Relaxed surfaces of SnV2O7 (Pa-3)

Miller indices refer to the conventional cell with roughly a = 8.8 Å. A slab's termination, or an adsorbate's site, needn't be the most stable one. Unless it was free, the lattice is the bulk crystal's, which may come from another functional.

A (100) slab (56 O, 8 Sn and 16 V atoms), relaxed in r2SCAN+rVV10 with the first 44 atoms held:
80
Lattice="8.7366 0 0 0 8.7366 0 0 0 32.9086" pbc="T T F"
O 3.494 3.831 11.648
O 0.874 8.199 11.648
O 7.863 3.831 12.524
O 5.242 8.199 12.524
V 3.349 3.349 13.251
V 1.019 7.718 13.251
O 3.831 1.746 13.396
O 0.537 6.115 13.396
O 1.746 3.494 13.733
O 2.622 7.863 13.733
O 0 0 14.27
Sn 4.368 0 14.27
Sn 0 4.368 14.27
O 4.368 4.368 14.27
O 6.115 0.874 14.808
O 6.99 5.242 14.808
O 8.199 2.622 15.144
O 4.906 6.99 15.144
V 7.718 1.019 15.289
V 5.387 5.387 15.289
O 3.494 0.537 16.017
O 0.874 4.906 16.017
O 7.863 0.537 16.892
O 5.242 4.906 16.892
V 3.349 1.019 17.62
V 1.019 5.387 17.62
O 3.831 2.622 17.765
O 0.537 6.99 17.765
O 1.746 0.874 18.101
O 2.622 5.242 18.101
Sn 0 0 18.638
O 4.368 0 18.638
O 0 4.368 18.638
Sn 4.368 4.368 18.638
O 6.115 3.494 19.176
O 6.99 7.863 19.176
O 8.199 1.746 19.512
O 4.906 6.115 19.512
V 7.718 3.349 19.657
V 5.387 7.718 19.657
O 3.494 3.831 20.385
O 0.874 8.199 20.385
O 7.863 3.831 21.26
O 5.242 8.199 21.26
O 3.489 0.824 7.548
O 0.879 5.192 7.548
O 3.932 3.198 8.773
O 0.436 7.567 8.773
V 3.424 1.517 8.958
V 0.944 5.885 8.958
O 1.835 1.357 9.63
O 2.533 5.725 9.63
Sn 0.173 0.345 9.999
Sn 4.195 4.713 9.999
O 4.511 0.582 10.089
O 8.594 4.951 10.089
O 8.093 2.159 10.286
O 5.012 6.527 10.286
O 6.043 4.007 10.444
O 7.062 8.375 10.444
V 7.657 3.718 10.842
V 5.448 8.087 10.842
V 3.288 3.718 22.066
V 1.08 8.087 22.066
O 1.675 4.007 22.465
O 2.694 8.375 22.465
O 3.725 2.159 22.622
O 0.643 6.527 22.622
O 0.143 0.582 22.819
O 4.226 4.951 22.819
Sn 4.541 0.345 22.909
Sn 8.564 4.713 22.909
O 6.204 1.357 23.279
O 6.901 5.725 23.279
V 7.793 1.517 23.951
V 5.312 5.885 23.951
O 8.3 3.198 24.135
O 4.805 7.567 24.135
O 7.858 0.824 25.36
O 5.247 5.192 25.36

A (100) slab (84 O, 12 Sn and 24 V atoms), relaxed in r2SCAN+rVV10 with the first 44 atoms held:
120
Lattice="8.7366 0 0 0 8.7366 0 0 0 41.6452" pbc="T T F"
O 3.494 0.537 16.017
O 0.874 4.906 16.017
O 7.863 0.537 16.892
O 5.242 4.906 16.892
V 3.349 1.019 17.62
V 1.019 5.387 17.62
O 3.831 2.622 17.765
O 0.537 6.99 17.765
O 1.746 0.874 18.101
O 2.622 5.242 18.101
Sn 0 0 18.638
O 4.368 0 18.638
O 0 4.368 18.638
Sn 4.368 4.368 18.638
O 6.115 3.494 19.176
O 6.99 7.863 19.176
O 8.199 1.746 19.512
O 4.906 6.115 19.512
V 7.718 3.349 19.657
V 5.387 7.718 19.657
O 3.494 3.831 20.385
O 0.874 8.199 20.385
O 7.863 3.831 21.26
O 5.242 8.199 21.26
V 3.349 3.349 21.988
V 1.019 7.718 21.988
O 3.831 1.746 22.133
O 0.537 6.115 22.133
O 1.746 3.494 22.469
O 2.622 7.863 22.469
O 0 0 23.007
Sn 4.368 0 23.007
Sn 0 4.368 23.007
O 4.368 4.368 23.007
O 6.115 0.874 23.544
O 6.99 5.242 23.544
O 8.199 2.622 23.881
O 4.906 6.99 23.881
V 7.718 1.019 24.026
V 5.387 5.387 24.026
O 3.494 0.537 24.753
O 0.874 4.906 24.753
O 7.863 0.537 25.629
O 5.242 4.906 25.629
O 3.413 0.903 7.629
O 0.955 5.272 7.629
O 3.929 3.248 8.89
O 0.439 7.616 8.89
V 3.433 1.56 9.056
V 0.936 5.928 9.056
O 1.88 1.4 9.803
O 2.488 5.768 9.803
Sn 0.19 0.393 10.112
O 4.602 0.6 10.089
O 8.004 2.171 10.101
Sn 4.178 4.761 10.112
O 8.503 4.968 10.089
O 5.101 6.539 10.101
O 5.987 4.008 10.678
O 7.117 8.377 10.678
V 7.637 3.682 10.835
V 5.468 8.051 10.835
O 3.402 4.021 11.802
O 0.966 8.39 11.802
O 8.032 3.626 12.483
O 5.073 7.994 12.483
O 3.842 1.698 13.311
V 3.349 3.313 13.33
O 0.526 6.066 13.311
V 1.02 7.681 13.33
O 1.78 3.395 13.905
O 2.588 7.763 13.905
Sn 0.015 4.332 14.247
Sn 4.353 8.7 14.247
O 4.39 4.279 14.358
O 8.715 8.647 14.358
O 6.101 0.833 14.765
O 7.003 5.201 14.765
O 8.176 2.596 15.136
O 4.928 6.964 15.136
V 7.693 0.998 15.293
V 5.412 5.367 15.293
V 3.325 0.998 26.352
V 1.043 5.367 26.352
O 3.808 2.596 26.509
O 0.56 6.964 26.509
O 1.733 0.833 26.881
O 2.635 5.201 26.881
O 0.021 4.279 27.287
O 4.347 8.647 27.287
Sn 4.383 4.332 27.398
Sn 8.721 8.7 27.398
O 6.149 3.395 27.741
O 6.956 7.763 27.741
O 8.211 1.698 28.335
V 7.717 3.313 28.315
O 4.894 6.066 28.335
V 5.388 7.681 28.315
O 3.664 3.626 29.162
O 0.704 7.994 29.162
O 7.77 4.021 29.843
O 5.335 8.39 29.843
V 3.269 3.682 30.81
V 1.1 8.051 30.81
O 1.619 4.008 30.967
O 2.749 8.377 30.967
Sn 4.559 0.393 31.534
O 3.636 2.171 31.544
Sn 8.546 4.761 31.534
O 0.732 6.539 31.544
O 0.234 0.6 31.557
O 4.135 4.968 31.557
O 6.248 1.4 31.842
O 6.857 5.768 31.842
V 7.801 1.56 32.589
V 5.304 5.928 32.589
O 8.297 3.248 32.755
O 4.808 7.616 32.755
O 7.781 0.903 34.016
O 5.324 5.272 34.016

A (210) slab (84 O, 12 Sn and 24 V atoms), relaxed in r2SCAN+rVV10 with the first 72 atoms held:
120
Lattice="8.7366 0 0 0 19.5356 0 0 0 30.1899" pbc="T T F"
O 6.99 9.678 12.21
O 6.115 19.446 12.21
O 3.831 1.563 12.359
O 0.874 8.446 12.449
O 0.537 11.33 12.359
O 3.494 18.214 12.449
O 6.115 4.989 12.6
V 5.387 9.312 12.555
O 6.99 14.757 12.6
V 7.718 19.08 12.555
V 7.718 4.494 12.686
V 5.387 14.261 12.686
O 5.242 7.663 12.841
O 7.863 17.431 12.841
O 0 5.861 13.141
Sn 4.368 5.861 13.141
Sn 0 15.628 13.141
O 4.368 15.628 13.141
O 3.494 4.058 13.442
O 0.874 13.826 13.442
V 1.019 7.228 13.597
V 3.349 16.996 13.597
V 3.349 2.409 13.728
O 2.622 6.732 13.683
V 1.019 12.177 13.728
O 1.746 16.5 13.683
O 7.863 3.275 13.833
O 5.242 13.043 13.833
O 8.199 0.391 13.924
O 4.906 10.159 13.924
O 1.746 2.043 14.073
O 2.622 11.811 14.073
Sn 0 1.954 15.095
O 4.368 1.954 15.095
O 4.906 5.86 15.094
O 0.537 7.815 15.096
O 0 11.721 15.095
Sn 4.368 11.721 15.095
O 8.199 15.628 15.094
O 3.831 17.583 15.096
O 6.99 1.864 16.117
O 6.115 11.632 16.117
O 0.537 3.516 16.266
O 3.831 13.284 16.266
O 0.874 0.632 16.357
O 3.494 10.4 16.357
V 5.387 1.498 16.462
O 6.99 6.943 16.507
V 7.718 11.266 16.462
O 6.115 16.711 16.507
V 5.387 6.447 16.593
V 7.718 16.215 16.593
O 7.863 9.617 16.748
O 5.242 19.384 16.748
Sn 0 7.814 17.049
O 4.368 7.814 17.049
O 0 17.582 17.049
Sn 4.368 17.582 17.049
O 0.874 6.012 17.349
O 3.494 15.78 17.349
V 3.349 9.181 17.504
V 1.019 18.949 17.504
V 1.019 4.363 17.635
O 1.746 8.686 17.59
V 3.349 14.131 17.635
O 2.622 18.453 17.59
O 5.242 5.229 17.74
O 7.863 14.997 17.74
O 4.906 2.345 17.831
O 8.199 12.112 17.831
O 2.622 3.997 17.98
O 1.746 13.765 17.98
O 5.014 2.112 7.396
O 7.233 3.149 8.593
O 0.565 18.871 8.628
O 3.872 6.25 8.688
O 3.616 10.647 8.698
V 5.546 2.498 8.821
O 1.628 4.771 9.21
Sn 0.211 3.49 9.396
O 1.212 1.84 9.525
O 4.445 3.717 9.476
V 3.367 5.131 9.67
V 1.189 0.125 9.835
O 5.414 1.087 9.86
O 1.226 9.658 9.879
O 2.844 19.142 10.047
V 2.975 10.464 10.139
O 2.684 11.911 10.758
Sn 4.373 0.072 11.206
O 8.273 3.895 11.207
O 3.588 5.704 11.279
O 4.328 9.678 11.29
Sn 8.731 9.784 11.317
O 4.93 13.744 11.259
O 0.079 19.454 11.264
Sn 4.363 3.891 18.873
O 8.696 3.997 18.9
O 7.957 7.971 18.911
O 4.447 13.756 18.926
O 0.562 19.467 18.931
O 3.905 9.78 18.983
Sn 0.004 13.603 18.983
O 7.052 1.764 19.432
V 7.344 3.211 20.051
O 7.212 14.069 20.143
O 5.594 4.017 20.311
O 1.045 12.588 20.33
V 5.557 13.55 20.355
V 7.735 8.544 20.52
O 0.077 9.958 20.714
O 5.58 11.835 20.665
Sn 4.579 10.185 20.794
O 5.997 8.904 20.98
V 1.178 11.177 21.369
O 7.984 3.027 21.492
O 8.24 7.425 21.502
O 2.864 10.526 21.597
O 4.934 14.34 21.562
O 0.646 11.563 22.794

A (110) slab (56 O, 8 Sn and 16 V atoms), relaxed in r2SCAN+rVV10 with the first 36 atoms held:
80
Lattice="8.7366 0 0 0 12.3554 0 0 0 28.7702" pbc="T T F"
O 8.199 6.795 11.605
O 2.622 2.851 11.843
O 5.242 10.881 11.986
O 4.906 1.236 12.224
O 6.115 8.269 12.603
O 0 3.089 12.841
Sn 4.368 3.089 12.841
V 7.718 7.826 12.841
O 0 9.267 12.841
Sn 4.368 9.267 12.841
V 1.019 10.708 12.841
O 2.622 10.264 13.079
O 3.831 4.942 13.458
O 3.494 7.652 13.696
O 6.115 3.327 13.839
O 0.537 11.738 14.077
V 7.718 3.089 14.282
O 7.863 7.033 14.315
O 3.494 2.234 14.456
V 3.349 6.178 14.489
O 4.906 9.884 14.694
O 1.746 5.94 14.932
O 7.863 1.615 15.075
O 8.199 4.325 15.313
O 6.99 11.358 15.692
Sn 0 0 15.93
O 4.368 0 15.93
V 3.349 1.441 15.93
Sn 0 6.178 15.93
O 4.368 6.178 15.93
V 5.387 10.914 15.93
O 1.746 0.998 16.167
O 0.537 8.031 16.547
O 0.874 10.741 16.784
O 6.99 6.416 16.927
O 3.831 2.472 17.166
O 3.126 1.083 7.572
O 3.731 8.426 8.462
O 0.911 12.107 8.605
O 4.927 3.786 8.662
V 2.452 0.677 8.932
O 7.06 5.441 9.226
O 1.461 7.189 9.378
O 1.857 2.037 9.726
V 3.239 7.603 9.711
V 5.407 4.805 9.765
O 4.224 6.142 9.81
Sn 0.013 6.046 9.88
Sn 8.4 0.205 10.018
O 3.683 12.251 10.104
O 6.474 12.302 10.061
O 0.954 4.494 10.612
O 8.346 1.993 10.713
O 3.561 8.559 11.112
V 5.06 12.312 11.111
V 1.015 2.96 11.306
O 5.326 4.007 11.279
O 0.695 11.498 11.362
O 5.064 10.124 17.408
O 0.958 5.26 17.491
V 5.383 6.306 17.465
O 7.93 0.708 17.658
V 0.692 9.31 17.659
O 3.978 7.273 18.058
O 5.323 4.773 18.158
O 2.106 9.32 18.709
O 8.052 9.371 18.666
Sn 4.032 9.062 18.753
Sn 4.382 3.22 18.89
O 8.593 3.125 18.96
V 1.039 4.462 19.006
O 6.225 7.23 19.044
V 7.607 1.664 19.059
O 5.829 2.078 19.393
O 2.691 3.826 19.544
V 6.82 8.59 19.838
O 0.559 5.48 20.108
O 5.28 9.515 20.166
O 8.099 0.841 20.309
O 7.494 8.183 21.199

A (201) slab (84 O, 12 Sn and 24 V atoms), relaxed in r2SCAN+rVV10 with the first 79 atoms held:
120
Lattice="8.7366 0 0 0 19.5356 0 0 0 30.9715" pbc="T T F"
O 5.242 13.975 11.49
O 0.537 2.736 11.729
V 7.718 18.169 11.794
V 1.019 13.219 11.925
O 6.99 10.309 12.21
O 2.622 13.134 12.42
V 5.387 10.223 12.705
O 3.494 18.274 12.66
V 3.349 5.274 12.836
O 4.906 1.171 12.901
O 0.874 9.467 13.141
O 1.746 4.929 13.202
Sn 0 3.907 13.292
O 4.368 3.907 13.292
O 4.906 11.722 13.292
O 0 13.675 13.292
Sn 4.368 13.675 13.292
O 3.831 15.628 13.291
O 6.99 2.885 13.382
O 7.863 17.882 13.443
V 5.387 2.54 13.748
O 3.831 6.643 13.683
O 5.242 9.076 13.924
V 3.349 17.126 13.878
O 6.115 14.216 14.163
O 1.746 17.041 14.374
O 0.874 2.645 14.614
V 7.718 14.131 14.659
V 1.019 9.181 14.79
O 8.199 5.078 14.854
O 3.494 13.375 15.094
O 0.537 -0.001 15.245
O 0 7.814 15.245
Sn 4.368 7.814 15.245
O 2.622 8.836 15.156
O 8.199 15.629 15.246
Sn 0 17.582 15.245
O 4.368 17.582 15.245
O 6.115 6.792 15.335
O 5.242 2.254 15.397
O 0.537 10.55 15.636
V 7.718 6.447 15.701
V 1.019 1.498 15.832
O 7.863 12.983 15.877
O 6.99 18.123 16.117
O 2.622 1.412 16.328
O 3.494 6.553 16.567
V 5.387 18.038 16.613
V 3.349 13.088 16.743
O 4.906 8.985 16.808
O 0.874 17.282 17.048
O 1.746 12.743 17.109
O 4.906 0.001 17.2
O 0 1.954 17.199
Sn 4.368 1.954 17.199
O 3.831 3.906 17.198
Sn 0 11.721 17.199
O 4.368 11.721 17.199
O 6.99 10.699 17.289
O 7.863 6.161 17.35
O 3.831 14.457 17.59
V 5.387 10.354 17.655
V 3.349 5.405 17.785
O 5.242 16.89 17.831
O 6.115 2.495 18.07
O 1.746 5.319 18.281
O 0.874 10.46 18.521
V 7.718 2.409 18.566
V 1.019 16.996 18.697
O 8.199 12.893 18.762
O 2.622 16.65 19.063
O 8.199 3.908 19.153
Sn 0 5.861 19.153
O 4.368 5.861 19.153
O 0.537 7.814 19.152
O 6.115 14.607 19.242
O 0 15.628 19.153
Sn 4.368 15.628 19.153
O 5.242 10.068 19.304
O 3.708 17.26 7.393
O 3.57 9.576 8.715
O 1.454 16.54 8.766
V 3.253 16.951 8.862
O 4.975 13.012 9.022
O 7.084 14.71 9.135
O 0.743 1.528 9.337
O 4.217 15.589 9.426
Sn 8.728 15.595 9.556
V 5.404 14.302 9.803
O 3.691 18.331 9.837
V 2.969 9.948 10.137
O 2.598 11.52 10.153
O 1.267 9.081 10.327
O 1.025 14.46 10.785
V 1.08 1.341 10.862
O 7.996 16.713 10.984
O 2.81 1.183 11.061
O 0.171 11.927 11.227
O 3.54 5.536 11.279
O 6.189 18.8 11.315
Sn 0.029 9.996 11.444
O 0.186 19.33 11.388
Sn 4.299 19.477 11.35
O 4.336 9.749 11.457
O 0.549 18.281 19.5
O 7.881 1.322 19.704
V 7.797 14.263 19.695
V 0.913 9.373 19.805
O 7.106 6.362 20.153
V 5.442 6.083 20.594
O 2.502 9.454 20.576
O 8.468 9.824 20.898
Sn 4.411 9.347 20.982
O 8.035 13.991 21.242
O 4.626 7.454 21.338
O 5.292 4.82 21.517
O 5.575 10.336 22.13
V 7.302 9.686 22.421
O 7.222 8.103 22.696
O 7.972 10.395 23.684

A (110) slab (84 O, 12 Sn and 24 V atoms), relaxed in r2SCAN+rVV10 with the first 52 atoms held:
120
Lattice="8.7366 0 0 0 12.3554 0 0 0 34.9479" pbc="T T F"
O 3.831 4.942 13.458
O 3.494 7.652 13.696
O 6.115 3.327 13.839
O 0.537 11.738 14.077
V 7.718 3.089 14.282
O 7.863 7.033 14.315
O 3.494 2.234 14.456
V 3.349 6.178 14.489
O 4.906 9.884 14.694
O 1.746 5.94 14.932
O 7.863 1.615 15.075
O 8.199 4.325 15.313
O 6.99 11.358 15.692
Sn 0 0 15.93
O 4.368 0 15.93
V 3.349 1.441 15.93
Sn 0 6.178 15.93
O 4.368 6.178 15.93
V 5.387 10.914 15.93
O 1.746 0.998 16.167
O 0.537 8.031 16.547
O 0.874 10.741 16.784
O 6.99 6.416 16.927
O 3.831 2.472 17.166
V 5.387 6.178 17.371
O 5.242 10.121 17.404
O 0.874 5.323 17.544
V 1.019 9.267 17.577
O 8.199 0.617 17.782
O 2.622 9.029 18.021
O 5.242 4.704 18.163
O 4.906 7.414 18.401
O 6.115 2.091 18.78
V 7.718 1.648 19.018
O 0 3.089 19.018
Sn 4.368 3.089 19.018
V 1.019 4.53 19.018
O 0 9.267 19.018
Sn 4.368 9.267 19.018
O 2.622 4.087 19.256
O 3.831 11.119 19.635
O 3.494 1.474 19.873
O 6.115 9.504 20.016
O 0.537 5.561 20.254
O 7.863 0.855 20.492
V 7.718 9.267 20.459
O 3.494 8.412 20.633
V 3.349 0 20.666
O 4.906 3.706 20.871
O 1.746 12.117 21.109
O 7.863 7.793 21.252
O 8.199 10.503 21.49
O 3.042 1.41 7.481
O 3.723 8.532 8.444
O 0.924 0.038 8.613
O 5.098 3.772 8.614
V 2.433 1.007 8.872
O 1.552 7.094 9.285
O 7.216 5.346 9.382
O 4.377 6.188 9.625
V 3.289 7.588 9.627
O 1.889 2.381 9.702
V 5.495 4.812 9.728
O 6.477 12.233 9.937
O 3.661 0.124 9.952
Sn 0.141 6.037 10.03
Sn 8.379 0.22 10.051
O 8.436 1.952 10.895
O 1.131 4.615 10.943
V 5.039 12.339 10.96
O 3.515 8.453 11.102
O 5.243 4.062 11.256
O 0.488 11.316 11.318
V 1.086 2.974 11.412
O 8.297 7.083 11.582
O 5.006 10.924 11.874
O 5.094 1.287 12.017
O 2.554 2.554 12.099
O 6.086 8.356 12.602
Sn 4.409 3.09 12.809
Sn 4.274 9.263 12.789
V 7.669 7.909 12.917
V 0.934 10.699 12.858
O 0.112 3.183 12.963
O 2.552 10.325 13.009
O 8.68 9.304 13.154
O 4.312 6.14 21.794
O 6.92 5.119 21.939
V 3.301 7.535 22.031
O 4.48 12.261 21.985
V 5.302 4.745 22.09
Sn 0.041 12.354 22.138
Sn 8.642 6.181 22.159
O 1.717 7.088 22.346
O 6.922 0.535 22.849
O 0.726 1.802 22.931
O 0.638 4.521 23.074
O 3.928 8.362 23.366
V 5.454 0.115 23.536
O 4.856 4.128 23.63
O 0.875 11.382 23.692
O 7.883 6.991 23.846
V 0.67 3.105 23.988
O 5.499 10.829 24.005
O 4.068 1.137 24.053
Sn 4.01 2.869 24.897
Sn 4.509 9.408 24.918
O 8.03 2.965 24.996
O 2.109 3.212 25.011
O 6.257 0.708 25.246
V 1.127 10.632 25.22
V 7.657 7.856 25.321
O 0.009 9.256 25.323
O 2.848 10.099 25.566
O 5.92 8.35 25.663
V 6.801 2.082 26.076
O 5.293 3.051 26.335
O 0.729 11.672 26.334
O 8.092 6.913 26.504
O 7.411 1.678 27.467

A (210) slab (140 O, 20 Sn and 40 V atoms), relaxed in r2SCAN+rVV10 with the first 72 atoms held:
200
Lattice="8.7366 0 0 0 19.5356 0 0 0 38.0041" pbc="T T F"
O 6.99 1.864 16.117
O 6.115 11.632 16.117
O 0.537 3.516 16.266
O 3.831 13.284 16.266
O 0.874 0.632 16.357
O 3.494 10.4 16.357
V 5.387 1.498 16.462
O 6.99 6.943 16.507
V 7.718 11.266 16.462
O 6.115 16.711 16.507
V 5.387 6.447 16.593
V 7.718 16.215 16.593
O 7.863 9.617 16.748
O 5.242 19.384 16.748
Sn 0 7.814 17.049
O 4.368 7.814 17.049
O 0 17.582 17.049
Sn 4.368 17.582 17.049
O 0.874 6.012 17.349
O 3.494 15.78 17.349
V 3.349 9.181 17.504
V 1.019 18.949 17.504
V 1.019 4.363 17.635
O 1.746 8.686 17.59
V 3.349 14.131 17.635
O 2.622 18.453 17.59
O 5.242 5.229 17.74
O 7.863 14.997 17.74
O 4.906 2.345 17.831
O 8.199 12.112 17.831
O 2.622 3.997 17.98
O 1.746 13.765 17.98
O 0.537 0.001 19.003
O 0 3.907 19.002
Sn 4.368 3.907 19.002
O 8.199 7.814 19.001
O 3.831 9.768 19.003
Sn 0 13.675 19.002
O 4.368 13.675 19.002
O 4.906 17.581 19.001
O 6.115 3.817 20.024
O 6.99 13.585 20.024
O 3.831 5.47 20.173
O 0.537 15.238 20.173
O 3.494 2.585 20.264
O 0.874 12.353 20.264
V 7.718 3.451 20.369
O 6.115 8.896 20.414
V 5.387 13.219 20.369
O 6.99 18.664 20.414
V 7.718 8.401 20.5
V 5.387 18.169 20.5
O 7.863 1.802 20.655
O 5.242 11.57 20.655
Sn 0 0 20.956
O 4.368 0 20.956
O 0 9.768 20.956
Sn 4.368 9.768 20.956
O 3.494 7.965 21.256
O 0.874 17.733 21.256
V 3.349 1.367 21.411
V 1.019 11.135 21.411
O 1.746 0.871 21.497
V 3.349 6.316 21.542
O 2.622 10.639 21.497
V 1.019 16.084 21.542
O 7.863 7.182 21.648
O 5.242 16.95 21.648
O 8.199 4.298 21.738
O 4.906 14.066 21.738
O 1.746 5.951 21.887
O 2.622 15.718 21.887
O 5.515 2.072 7.468
O 0.713 0.233 8.794
V 5.819 2.762 8.845
O 7.521 3.386 8.801
O 4.639 4.073 9.048
O 1.767 4.973 9.085
O 3.915 6.694 9.128
O 2.854 11.667 9.409
V 3.472 5.272 9.641
Sn 0.388 3.812 9.755
O 3.092 0.01 10.076
O 5.584 1.611 10.122
V 1.433 0.558 10.154
O 0.823 9.94 10.197
O 1.375 2.283 10.463
V 2.297 10.883 10.654
Sn 4.611 0.334 11.295
O 6.359 9.568 11.346
O 5.01 13.806 11.283
O 8.407 4.625 11.416
O 3.527 5.246 11.363
O 3.561 9.781 11.441
O 0.495 19.355 11.51
Sn 8.274 9.717 11.625
O 1.756 11.958 11.838
O 6.413 19.229 11.842
V 4.933 9.315 12.342
O 3.981 1.848 12.428
O 0.103 7.968 12.37
O 7.308 14.638 12.452
O 3.845 18.398 12.502
V 7.93 18.943 12.568
O 4.872 7.664 12.708
V 5.584 14.292 12.667
O 6.003 4.948 12.767
V 7.621 4.55 12.932
O 8.056 17.289 12.861
O 8.43 11.045 13.001
O 4.698 15.839 13.138
Sn 4.171 5.823 13.152
O 1.941 16.39 13.162
Sn 0.14 15.502 13.267
O 2.342 6.695 13.502
V 3.52 17.038 13.479
O 1.043 13.754 13.606
O 7.789 3.049 13.661
V 0.739 7.105 13.712
V 1.041 12.062 13.676
V 3.275 2.452 13.841
O 5.012 10.202 13.768
O 3.285 4.116 13.862
O 5.214 13.111 13.859
O 8.078 0.277 14.005
O 1.691 1.9 14.012
O 8.456 5.687 13.974
O 2.539 11.535 14.21
Sn 8.716 1.91 15.088
O 4.838 5.97 15.071
O 0.611 8.002 15.103
Sn 4.4 11.723 15.063
O 8.303 15.602 15.148
O 3.688 17.502 15.099
O 4.291 1.904 15.159
O 0.096 11.831 15.255
O 4.464 5.751 22.749
O 8.659 15.678 22.845
O 8.057 0.08 22.905
O 3.935 1.98 22.857
Sn 0.032 5.859 22.941
O 4.979 9.58 22.901
O 0.47 11.612 22.933
Sn 4.348 15.672 22.917
O 6.908 6.047 23.795
O 4.088 11.895 24.03
O 6.059 15.682 23.992
O 3.71 17.305 23.999
O 0.846 4.471 24.145
O 7.653 13.466 24.142
O 0.644 7.38 24.236
V 7.644 15.131 24.163
V 5.409 5.52 24.329
V 5.107 10.477 24.292
O 3.421 14.533 24.343
O 5.412 3.828 24.398
V 7.889 0.544 24.525
O 6.71 10.887 24.502
Sn 4.508 2.08 24.737
O 6.309 1.192 24.842
O 0.33 1.743 24.866
Sn 8.54 11.76 24.852
O 4.062 6.537 25.003
O 3.688 0.294 25.143
V 3.252 13.032 25.072
O 1.635 12.634 25.237
V 1.215 3.29 25.337
O 0.504 9.918 25.296
V 3.561 18.175 25.436
O 8.213 18.719 25.502
O 2.94 2.944 25.552
O 4.471 9.614 25.634
O 8.349 15.734 25.576
V 0.565 8.267 25.663
O 6.124 5.624 26.166
O 2.045 17.889 26.162
Sn 3.906 7.865 26.379
O 4.863 17.762 26.494
O 7.929 7.801 26.563
O 7.895 12.336 26.641
O 4.038 12.957 26.588
O 0.641 3.776 26.721
O 1.991 8.014 26.658
Sn 0.243 17.248 26.709
V 6.665 6.699 27.351
O 5.744 15.299 27.541
O 5.192 7.642 27.807
V 5.802 17.024 27.85
O 1.216 15.971 27.882
O 7.461 17.572 27.928
Sn 4.756 13.77 28.249
V 7.84 12.31 28.363
O 7.223 5.915 28.596
O 8.283 10.888 28.876
O 6.135 12.609 28.919
O 0.271 13.509 28.957
O 3.152 14.196 29.203
V 1.451 14.82 29.159
O 5.081 17.349 29.21
O 1.147 15.51 30.536
